Relaxed structures from a DFT study of the etch step *Ru + *OH + HCl(g) → *Ru-Cl + H2O(g) (HCl turning OH into H2O; once the site has reacted with 1 HCl) on Ru(0001), with a quarter layer of O in hcp hollows (2×2)

They can include metastable forms and reference structures, such as a clean host or a free molecule. Learned potentials proposed many of the starting structures, and made any amorphous part.

A slab (ClHO4Ru64), relaxed in r2SCAN+rVV10 with the first 32 atoms held:
70
Lattice="10.788 0 0 -5.394 9.3427 0 0 0 22.5" pbc="T T F"
Ru 0 1.557 6
Ru 2.697 1.557 6
Ru 5.394 1.557 6
Ru 8.091 1.557 6
Ru -1.348 3.893 6
Ru 1.349 3.893 6
Ru 4.046 3.893 6
Ru 6.743 3.893 6
Ru -2.697 6.229 6
Ru 0 6.229 6
Ru 2.697 6.229 6
Ru 5.394 6.229 6
Ru -4.045 8.564 6
Ru -1.348 8.564 6
Ru 1.349 8.564 6
Ru 4.046 8.564 6
Ru 1.349 0.779 8.126
Ru 4.045 0.779 8.126
Ru 6.743 0.779 8.126
Ru 9.44 0.779 8.126
Ru 0 3.114 8.126
Ru 2.697 3.114 8.126
Ru 5.394 3.114 8.126
Ru 8.091 3.114 8.126
Ru -1.348 5.45 8.126
Ru 1.349 5.45 8.126
Ru 4.046 5.45 8.126
Ru 6.743 5.45 8.126
Ru -2.697 7.786 8.126
Ru 0 7.786 8.126
Ru 2.697 7.786 8.126
Ru 5.394 7.786 8.126
Ru 5.39 1.559 10.216
Ru -2.701 6.232 10.24
Ru 2.692 6.231 10.238
Ru 2.697 1.53 10.262
Ru 8.084 1.53 10.261
Ru -0.004 1.56 10.253
Ru -1.332 3.909 10.262
Ru 1.328 3.908 10.262
Ru 4.066 3.906 10.273
Ru 6.718 3.907 10.272
Ru -0.004 6.205 10.278
Ru 5.391 6.2 10.269
Ru -4.019 8.582 10.256
Ru -1.374 8.579 10.274
Ru 1.37 8.58 10.273
Ru 4.014 8.581 10.256
Ru 2.703 3.095 12.263
Ru 8.079 3.095 12.263
Ru -0.003 7.811 12.274
Ru 5.391 7.799 12.257
Ru 1.435 0.732 12.36
Ru 3.964 0.736 12.368
Ru 6.819 0.735 12.368
Ru 9.348 0.73 12.36
Ru -0.003 3.157 12.364
Ru 5.392 3.206 12.37
Ru -1.307 5.421 12.373
Ru 1.301 5.42 12.376
Ru 4.132 5.404 12.365
Ru 6.65 5.403 12.367
Ru -2.703 7.889 12.362
Ru 2.699 7.887 12.362
O 5.391 1.541 13.497
O -2.747 6.269 13.484
O 2.741 6.27 13.484
O -0.005 1.468 13.727
Cl -0.002 4.695 14.376
H -0.008 1.559 14.686

A slab (ClHO4Ru64), relaxed in r2SCAN+rVV10 with the first 32 atoms held:
70
Lattice="10.788 0 0 -5.394 9.3427 0 0 0 22.5" pbc="T T F"
Ru 0 1.557 6
Ru 2.697 1.557 6
Ru 5.394 1.557 6
Ru 8.091 1.557 6
Ru -1.348 3.893 6
Ru 1.349 3.893 6
Ru 4.046 3.893 6
Ru 6.743 3.893 6
Ru -2.697 6.229 6
Ru 0 6.229 6
Ru 2.697 6.229 6
Ru 5.394 6.229 6
Ru -4.045 8.564 6
Ru -1.348 8.564 6
Ru 1.349 8.564 6
Ru 4.046 8.564 6
Ru 1.349 0.779 8.126
Ru 4.045 0.779 8.126
Ru 6.743 0.779 8.126
Ru 9.44 0.779 8.126
Ru 0 3.114 8.126
Ru 2.697 3.114 8.126
Ru 5.394 3.114 8.126
Ru 8.091 3.114 8.126
Ru -1.348 5.45 8.126
Ru 1.349 5.45 8.126
Ru 4.046 5.45 8.126
Ru 6.743 5.45 8.126
Ru -2.697 7.786 8.126
Ru 0 7.786 8.126
Ru 2.697 7.786 8.126
Ru 5.394 7.786 8.126
Ru -0.003 1.556 10.245
Ru 5.386 1.555 10.229
Ru -2.702 6.241 10.221
Ru 2.692 6.23 10.217
Ru 2.695 1.532 10.256
Ru 8.087 1.529 10.252
Ru -1.331 3.916 10.26
Ru 1.326 3.913 10.27
Ru 4.061 3.91 10.283
Ru 6.722 3.91 10.271
Ru -0.004 6.202 10.277
Ru 5.39 6.203 10.277
Ru -4.032 8.584 10.263
Ru -1.366 8.582 10.277
Ru 1.368 8.575 10.268
Ru 4.018 8.573 10.258
Ru 6.843 0.728 12.349
Ru 9.33 0.719 12.349
Ru 2.682 3.101 12.295
Ru 8.098 3.112 12.257
Ru -0.003 7.789 12.275
Ru 5.391 7.804 12.266
Ru 1.413 0.716 12.413
Ru 3.983 0.73 12.414
Ru -0.024 3.235 12.35
Ru 5.413 3.224 12.357
Ru -1.272 5.412 12.37
Ru 1.267 5.408 12.367
Ru 4.122 5.412 12.368
Ru 6.661 5.413 12.371
Ru -2.703 7.864 12.35
Ru 2.695 7.867 12.363
O 5.494 1.572 13.465
O -2.686 6.238 13.494
O 2.68 6.233 13.496
O -0.141 1.603 13.688
Cl 2.715 1.811 14.37
H -0.048 1.575 14.647

A slab (ClHO4Ru64), relaxed in r2SCAN+rVV10 with the first 32 atoms held:
70
Lattice="10.788 0 0 -5.394 9.3427 0 0 0 22.5" pbc="T T F"
Ru 0 1.557 6
Ru 2.697 1.557 6
Ru 5.394 1.557 6
Ru 8.091 1.557 6
Ru -1.348 3.893 6
Ru 1.349 3.893 6
Ru 4.046 3.893 6
Ru 6.743 3.893 6
Ru -2.697 6.229 6
Ru 0 6.229 6
Ru 2.697 6.229 6
Ru 5.394 6.229 6
Ru -4.045 8.564 6
Ru -1.348 8.564 6
Ru 1.349 8.564 6
Ru 4.046 8.564 6
Ru 1.349 0.779 8.126
Ru 4.045 0.779 8.126
Ru 6.743 0.779 8.126
Ru 9.44 0.779 8.126
Ru 0 3.114 8.126
Ru 2.697 3.114 8.126
Ru 5.394 3.114 8.126
Ru 8.091 3.114 8.126
Ru -1.348 5.45 8.126
Ru 1.349 5.45 8.126
Ru 4.046 5.45 8.126
Ru 6.743 5.45 8.126
Ru -2.697 7.786 8.126
Ru 0 7.786 8.126
Ru 2.697 7.786 8.126
Ru 5.394 7.786 8.126
Ru -0.007 1.559 10.232
Ru 5.391 1.559 10.221
Ru -2.702 6.231 10.213
Ru 2.692 6.233 10.22
Ru 2.696 1.536 10.265
Ru 8.088 1.531 10.265
Ru -1.332 3.914 10.266
Ru 1.327 3.907 10.265
Ru 4.059 3.904 10.279
Ru 6.719 3.906 10.281
Ru -0.005 6.204 10.283
Ru 5.39 6.205 10.282
Ru -4.023 8.575 10.266
Ru -1.373 8.577 10.284
Ru 1.37 8.581 10.277
Ru 4.019 8.58 10.265
Ru 1.419 0.721 12.346
Ru 2.675 3.106 12.303
Ru 8.1 3.108 12.269
Ru -0.018 3.21 12.347
Ru 0 7.788 12.282
Ru 5.39 7.802 12.27
Ru 3.965 0.722 12.367
Ru 6.828 0.734 12.366
Ru 9.358 0.734 12.371
Ru 5.405 3.211 12.368
Ru -1.273 5.403 12.369
Ru 1.256 5.412 12.367
Ru 4.13 5.417 12.367
Ru 6.661 5.406 12.37
Ru -2.703 7.881 12.368
Ru 2.699 7.886 12.365
O 5.401 1.539 13.469
O -2.687 6.239 13.487
O 2.68 6.248 13.47
O 0.017 1.573 13.706
H 0.215 1.689 14.645
Cl 2.641 3.076 14.63

A slab (Cl2H2O4Ru64), relaxed in r2SCAN+rVV10 with the first 32 atoms held:
72
Lattice="10.788 0 0 -5.394 9.3427 0 0 0 22.5" pbc="T T F"
Ru 0 1.557 6
Ru 2.697 1.557 6
Ru 5.394 1.557 6
Ru 8.091 1.557 6
Ru -1.348 3.893 6
Ru 1.349 3.893 6
Ru 4.046 3.893 6
Ru 6.743 3.893 6
Ru -2.697 6.229 6
Ru 0 6.229 6
Ru 2.697 6.229 6
Ru 5.394 6.229 6
Ru -4.045 8.564 6
Ru -1.348 8.564 6
Ru 1.349 8.564 6
Ru 4.046 8.564 6
Ru 1.349 0.779 8.126
Ru 4.045 0.779 8.126
Ru 6.743 0.779 8.126
Ru 9.44 0.779 8.126
Ru 0 3.114 8.126
Ru 2.697 3.114 8.126
Ru 5.394 3.114 8.126
Ru 8.091 3.114 8.126
Ru -1.348 5.45 8.126
Ru 1.349 5.45 8.126
Ru 4.046 5.45 8.126
Ru 6.743 5.45 8.126
Ru -2.697 7.786 8.126
Ru 0 7.786 8.126
Ru 2.697 7.786 8.126
Ru 5.394 7.786 8.126
Ru 8.084 1.546 10.233
Ru 0.001 1.557 10.241
Ru 5.39 1.557 10.232
Ru -2.694 6.236 10.215
Ru 2.694 6.239 10.223
Ru 4.04 8.563 10.242
Ru 2.693 1.539 10.254
Ru -1.337 3.921 10.274
Ru 1.33 3.912 10.256
Ru 4.065 3.911 10.269
Ru 6.737 3.906 10.297
Ru -0.007 6.207 10.277
Ru 5.394 6.214 10.285
Ru -4.023 8.569 10.252
Ru -1.376 8.578 10.28
Ru 1.352 8.582 10.264
Ru 9.391 0.736 12.283
Ru 2.708 3.136 12.278
Ru 8.102 3.073 12.339
Ru -0.006 7.787 12.276
Ru 2.691 7.844 12.316
Ru 5.392 7.827 12.27
Ru 3.935 0.722 12.352
Ru 6.809 0.732 12.383
Ru 1.358 0.797 12.355
Ru 0.062 3.105 12.374
Ru 5.403 3.225 12.363
Ru 1.263 5.425 12.354
Ru 4.14 5.431 12.375
Ru 6.666 5.421 12.372
Ru -1.279 5.459 12.393
Ru -2.705 7.885 12.366
H -1.32 3.899 13.335
O 5.32 1.546 13.438
O -2.737 6.283 13.519
O 2.674 6.258 13.473
O 0.541 1.814 13.977
Cl 8.175 1.545 14.296
H 1.256 2.202 14.524
Cl 3.051 3.351 14.599

A slab (Cl2H2O4Ru64), relaxed in r2SCAN+rVV10 with the first 32 atoms held:
72
Lattice="10.788 0 0 -5.394 9.3427 0 0 0 22.5" pbc="T T F"
Ru 0 1.557 6
Ru 2.697 1.557 6
Ru 5.394 1.557 6
Ru 8.091 1.557 6
Ru -1.348 3.893 6
Ru 1.349 3.893 6
Ru 4.046 3.893 6
Ru 6.743 3.893 6
Ru -2.697 6.229 6
Ru 0 6.229 6
Ru 2.697 6.229 6
Ru 5.394 6.229 6
Ru -4.045 8.564 6
Ru -1.348 8.564 6
Ru 1.349 8.564 6
Ru 4.046 8.564 6
Ru 1.349 0.779 8.126
Ru 4.045 0.779 8.126
Ru 6.743 0.779 8.126
Ru 9.44 0.779 8.126
Ru 0 3.114 8.126
Ru 2.697 3.114 8.126
Ru 5.394 3.114 8.126
Ru 8.091 3.114 8.126
Ru -1.348 5.45 8.126
Ru 1.349 5.45 8.126
Ru 4.046 5.45 8.126
Ru 6.743 5.45 8.126
Ru -2.697 7.786 8.126
Ru 0 7.786 8.126
Ru 2.697 7.786 8.126
Ru 5.394 7.786 8.126
Ru -0.007 1.562 10.238
Ru 5.392 1.558 10.211
Ru -2.702 6.228 10.232
Ru 2.685 6.235 10.235
Ru 2.697 1.543 10.258
Ru 8.077 1.526 10.253
Ru -1.336 3.919 10.252
Ru 1.338 3.917 10.268
Ru 4.054 3.896 10.285
Ru 6.712 3.906 10.282
Ru -0.006 6.2 10.288
Ru 5.391 6.213 10.274
Ru -4.036 8.575 10.26
Ru -1.37 8.578 10.279
Ru 1.372 8.581 10.286
Ru 4.017 8.572 10.255
Ru 8.083 3.107 12.244
Ru 1.387 0.734 12.283
Ru -0.045 3.077 12.283
Ru 2.667 3.087 12.32
Ru -0.002 7.805 12.282
Ru 5.392 7.831 12.271
Ru 3.97 0.731 12.352
Ru 6.798 0.741 12.374
Ru 9.413 0.807 12.356
Ru 5.388 3.209 12.371
Ru -1.312 5.427 12.404
Ru 1.279 5.436 12.39
Ru 4.133 5.417 12.353
Ru 6.639 5.415 12.371
Ru -2.707 7.886 12.355
Ru 2.699 7.91 12.363
O 5.375 1.558 13.511
O -2.784 6.273 13.496
O 2.772 6.273 13.476
O -0.742 2.009 13.992
Cl 0.009 5.378 14.516
H 9.378 2.417 14.562
Cl 2.544 3.068 14.844
H 1.525 3.9 14.948

A slab (Cl2O3Ru64), relaxed in r2SCAN+rVV10 with the first 32 atoms held:
69
Lattice="10.788 0 0 -5.394 9.3427 0 0 0 22.5" pbc="T T F"
Ru 0 1.557 6
Ru 2.697 1.557 6
Ru 5.394 1.557 6
Ru 8.091 1.557 6
Ru -1.348 3.893 6
Ru 1.349 3.893 6
Ru 4.046 3.893 6
Ru 6.743 3.893 6
Ru -2.697 6.229 6
Ru 0 6.229 6
Ru 2.697 6.229 6
Ru 5.394 6.229 6
Ru -4.045 8.564 6
Ru -1.348 8.564 6
Ru 1.349 8.564 6
Ru 4.046 8.564 6
Ru 1.349 0.779 8.126
Ru 4.045 0.779 8.126
Ru 6.743 0.779 8.126
Ru 9.44 0.779 8.126
Ru 0 3.114 8.126
Ru 2.697 3.114 8.126
Ru 5.394 3.114 8.126
Ru 8.091 3.114 8.126
Ru -1.348 5.45 8.126
Ru 1.349 5.45 8.126
Ru 4.046 5.45 8.126
Ru 6.743 5.45 8.126
Ru -2.697 7.786 8.126
Ru 0 7.786 8.126
Ru 2.697 7.786 8.126
Ru 5.394 7.786 8.126
Ru 2.707 1.546 10.249
Ru 5.393 1.559 10.234
Ru 1.334 3.908 10.237
Ru -2.691 6.226 10.24
Ru 2.686 6.232 10.225
Ru 8.084 1.536 10.253
Ru -0.016 1.56 10.262
Ru -1.339 3.906 10.254
Ru 4.063 3.903 10.287
Ru 6.72 3.904 10.277
Ru 0.005 6.21 10.281
Ru 5.391 6.212 10.277
Ru -4.032 8.561 10.257
Ru -1.364 8.575 10.286
Ru 1.367 8.582 10.277
Ru 4.026 8.574 10.252
Ru 1.354 0.749 12.284
Ru 9.396 0.754 12.303
Ru -0.011 3.14 12.319
Ru 2.651 3.12 12.284
Ru 8.124 3.089 12.273
Ru -1.298 5.417 12.341
Ru 0.023 7.776 12.282
Ru 5.366 7.821 12.274
Ru 6.828 0.738 12.366
Ru 3.992 0.754 12.372
Ru 5.402 3.213 12.37
Ru 1.266 5.41 12.411
Ru 4.134 5.416 12.361
Ru 6.66 5.397 12.37
Ru -2.7 7.841 12.378
Ru 2.706 7.902 12.36
O 5.445 1.595 13.495
O -2.712 6.166 13.505
O 2.746 6.29 13.482
Cl 2.584 0.057 14.306
Cl 1.346 3.638 14.294

A slab (Cl2O3Ru64), relaxed in r2SCAN+rVV10 with the first 32 atoms held:
69
Lattice="10.788 0 0 -5.394 9.3427 0 0 0 22.5" pbc="T T F"
Ru 0 1.557 6
Ru 2.697 1.557 6
Ru 5.394 1.557 6
Ru 8.091 1.557 6
Ru -1.348 3.893 6
Ru 1.348 3.893 6
Ru 4.045 3.893 6
Ru 6.743 3.893 6
Ru -2.697 6.228 6
Ru 0 6.228 6
Ru 2.697 6.228 6
Ru 5.394 6.228 6
Ru -4.045 8.564 6
Ru -1.348 8.564 6
Ru 1.348 8.564 6
Ru 4.045 8.564 6
Ru 1.348 0.779 8.126
Ru 4.045 0.779 8.126
Ru 6.743 0.779 8.126
Ru 9.44 0.779 8.126
Ru 0 3.114 8.126
Ru 2.697 3.114 8.126
Ru 5.394 3.114 8.126
Ru 8.091 3.114 8.126
Ru -1.348 5.45 8.126
Ru 1.348 5.45 8.126
Ru 4.045 5.45 8.126
Ru 6.743 5.45 8.126
Ru -2.697 7.786 8.126
Ru 0 7.786 8.126
Ru 2.697 7.786 8.126
Ru 5.394 7.786 8.126
Ru -0.009 1.563 10.25
Ru 5.391 1.551 10.218
Ru 1.336 3.906 10.243
Ru -2.692 6.228 10.22
Ru 2.689 6.233 10.232
Ru 4.02 8.571 10.249
Ru 2.713 1.543 10.264
Ru 8.076 1.547 10.262
Ru -1.347 3.903 10.254
Ru 4.059 3.901 10.295
Ru 6.725 3.905 10.289
Ru 0.005 6.209 10.277
Ru 5.396 6.207 10.284
Ru -4.022 8.563 10.252
Ru -1.369 8.583 10.278
Ru 1.369 8.586 10.275
Ru 1.371 0.735 12.3
Ru 9.412 0.76 12.325
Ru 2.653 3.101 12.3
Ru 8.121 3.098 12.28
Ru -0.013 3.156 12.306
Ru -1.304 5.424 12.339
Ru 0.003 7.788 12.277
Ru 5.392 7.827 12.275
Ru 3.975 0.724 12.363
Ru 6.816 0.729 12.368
Ru 5.396 3.201 12.377
Ru 1.269 5.409 12.402
Ru 4.137 5.41 12.37
Ru 6.667 5.398 12.381
Ru -2.668 7.857 12.356
Ru 2.68 7.88 12.35
O 5.393 1.556 13.495
O -2.699 6.227 13.508
O 2.739 6.277 13.481
Cl 5.402 9.325 14.247
Cl 1.329 3.608 14.299

A slab (Cl2O3Ru64), relaxed in r2SCAN+rVV10 with the first 32 atoms held:
69
Lattice="10.788 0 0 -5.394 9.3427 0 0 0 22.5" pbc="T T F"
Ru 0 1.56 6
Ru 2.7 1.56 6
Ru 5.39 1.56 6
Ru 8.09 1.56 6
Ru -1.35 3.89 6
Ru 1.35 3.89 6
Ru 4.05 3.89 6
Ru 6.74 3.89 6
Ru -2.7 6.23 6
Ru 0 6.23 6
Ru 2.7 6.23 6
Ru 5.39 6.23 6
Ru -4.05 8.56 6
Ru -1.35 8.56 6
Ru 1.35 8.56 6
Ru 4.05 8.56 6
Ru 1.35 0.78 8.13
Ru 4.05 0.78 8.13
Ru 6.74 0.78 8.13
Ru 9.44 0.78 8.13
Ru 0 3.11 8.13
Ru 2.7 3.11 8.13
Ru 5.39 3.11 8.13
Ru 8.09 3.11 8.13
Ru -1.35 5.45 8.13
Ru 1.35 5.45 8.13
Ru 4.05 5.45 8.13
Ru 6.74 5.45 8.13
Ru -2.7 7.79 8.13
Ru 0 7.79 8.13
Ru 2.7 7.79 8.13
Ru 5.39 7.79 8.13
Ru 8.084 1.543 10.246
Ru 5.39 1.555 10.237
Ru -2.694 6.236 10.22
Ru 2.691 6.24 10.221
Ru 2.702 1.536 10.253
Ru -0.004 1.552 10.254
Ru -1.347 3.918 10.266
Ru 1.336 3.919 10.254
Ru 4.061 3.908 10.287
Ru 6.724 3.905 10.298
Ru -0.008 6.204 10.28
Ru 5.389 6.213 10.292
Ru -4.033 8.561 10.267
Ru -1.378 8.577 10.279
Ru 1.36 8.584 10.28
Ru 4.035 8.567 10.258
Ru 1.376 0.77 12.329
Ru 9.407 0.751 12.311
Ru 2.657 3.101 12.279
Ru 8.121 3.091 12.303
Ru 0.024 3.162 12.303
Ru -0.006 7.791 12.281
Ru 2.695 7.845 12.343
Ru 5.389 7.827 12.285
Ru 3.97 0.721 12.355
Ru 6.815 0.735 12.407
Ru 5.381 3.219 12.376
Ru -1.269 5.421 12.365
Ru 1.27 5.443 12.36
Ru 4.125 5.416 12.382
Ru 6.663 5.414 12.38
Ru -2.694 7.878 12.369
O 5.329 1.575 13.484
O -2.698 6.233 13.499
O 2.694 6.234 13.511
Cl 8.345 1.696 14.303
Cl 1.359 2.352 14.25

A slab (Cl2O3Ru64), relaxed in r2SCAN+rVV10 with the first 32 atoms held:
69
Lattice="10.788 0 0 -5.394 9.3427 0 0 0 22.5" pbc="T T F"
Ru 0 1.56 6
Ru 2.7 1.56 6
Ru 5.39 1.56 6
Ru 8.09 1.56 6
Ru -1.35 3.89 6
Ru 1.35 3.89 6
Ru 4.05 3.89 6
Ru 6.74 3.89 6
Ru -2.7 6.23 6
Ru 0 6.23 6
Ru 2.7 6.23 6
Ru 5.39 6.23 6
Ru -4.05 8.56 6
Ru -1.35 8.56 6
Ru 1.35 8.56 6
Ru 4.05 8.56 6
Ru 1.35 0.78 8.13
Ru 4.05 0.78 8.13
Ru 6.74 0.78 8.13
Ru 9.44 0.78 8.13
Ru 0 3.11 8.13
Ru 2.7 3.11 8.13
Ru 5.39 3.11 8.13
Ru 8.09 3.11 8.13
Ru -1.35 5.45 8.13
Ru 1.35 5.45 8.13
Ru 4.05 5.45 8.13
Ru 6.74 5.45 8.13
Ru -2.7 7.79 8.13
Ru 0 7.79 8.13
Ru 2.7 7.79 8.13
Ru 5.39 7.79 8.13
Ru 5.386 1.559 10.246
Ru -2.692 6.236 10.217
Ru 2.691 6.229 10.24
Ru 2.704 1.53 10.255
Ru 0 1.561 10.257
Ru 8.084 1.55 10.259
Ru -1.346 3.912 10.261
Ru 1.326 3.916 10.253
Ru 4.067 3.908 10.285
Ru 6.724 3.902 10.289
Ru -0.005 6.201 10.277
Ru 5.39 6.214 10.289
Ru -4.031 8.563 10.264
Ru -1.376 8.579 10.279
Ru 1.367 8.578 10.284
Ru 4.034 8.567 10.26
Ru 1.372 0.766 12.327
Ru 9.415 0.769 12.295
Ru -0.003 3.146 12.326
Ru 2.657 3.097 12.277
Ru 8.122 3.122 12.282
Ru -0.022 7.775 12.278
Ru 5.413 7.814 12.284
Ru 3.982 0.722 12.362
Ru 6.794 0.759 12.374
Ru 5.393 3.218 12.38
Ru -1.267 5.412 12.366
Ru 1.264 5.427 12.359
Ru 4.13 5.404 12.377
Ru 6.665 5.41 12.376
Ru 2.703 7.846 12.376
Ru -2.692 7.881 12.367
O 5.348 1.591 13.499
O -2.694 6.233 13.497
O 2.698 6.176 13.499
Cl 1.348 2.337 14.249
Cl 8.218 0.073 14.317

A slab (Cl2O3Ru64), relaxed in r2SCAN+rVV10 with the first 32 atoms held:
69
Lattice="10.788 0 0 -5.394 9.3427 0 0 0 22.5" pbc="T T F"
Ru 0 1.557 6
Ru 2.697 1.557 6
Ru 5.394 1.557 6
Ru 8.091 1.557 6
Ru -1.348 3.893 6
Ru 1.349 3.893 6
Ru 4.046 3.893 6
Ru 6.743 3.893 6
Ru -2.697 6.229 6
Ru 0 6.229 6
Ru 2.697 6.229 6
Ru 5.394 6.229 6
Ru -4.045 8.564 6
Ru -1.348 8.564 6
Ru 1.349 8.564 6
Ru 4.046 8.564 6
Ru 1.349 0.779 8.126
Ru 4.045 0.779 8.126
Ru 6.743 0.779 8.126
Ru 9.44 0.779 8.126
Ru 0 3.114 8.126
Ru 2.697 3.114 8.126
Ru 5.394 3.114 8.126
Ru 8.091 3.114 8.126
Ru -1.348 5.45 8.126
Ru 1.349 5.45 8.126
Ru 4.046 5.45 8.126
Ru 6.743 5.45 8.126
Ru -2.697 7.786 8.126
Ru 0 7.786 8.126
Ru 2.697 7.786 8.126
Ru 5.394 7.786 8.126
Ru 5.387 1.555 10.212
Ru -2.694 6.23 10.23
Ru 2.69 6.224 10.225
Ru 2.705 1.536 10.251
Ru 8.084 1.542 10.259
Ru -0.009 1.563 10.25
Ru -1.354 3.913 10.272
Ru 1.339 3.919 10.252
Ru 4.066 3.899 10.277
Ru 6.723 3.892 10.278
Ru -0.004 6.201 10.272
Ru 5.389 6.213 10.272
Ru -4.034 8.567 10.26
Ru -1.372 8.579 10.284
Ru 1.364 8.58 10.284
Ru 4.033 8.575 10.255
Ru 1.369 0.782 12.324
Ru 9.386 0.766 12.299
Ru -0.001 3.115 12.31
Ru 2.659 3.096 12.276
Ru 8.118 3.086 12.285
Ru -0.005 7.781 12.307
Ru 5.385 7.829 12.275
Ru 3.994 0.727 12.357
Ru 6.821 0.74 12.362
Ru 5.397 3.199 12.372
Ru -1.313 5.418 12.404
Ru 1.305 5.44 12.397
Ru 4.146 5.403 12.353
Ru 6.643 5.401 12.353
Ru -2.712 7.896 12.352
Ru 2.719 7.899 12.351
O 5.402 1.552 13.503
O -2.816 6.261 13.477
O 2.813 6.268 13.475
Cl 1.355 2.354 14.244
Cl 0.003 6.319 14.309
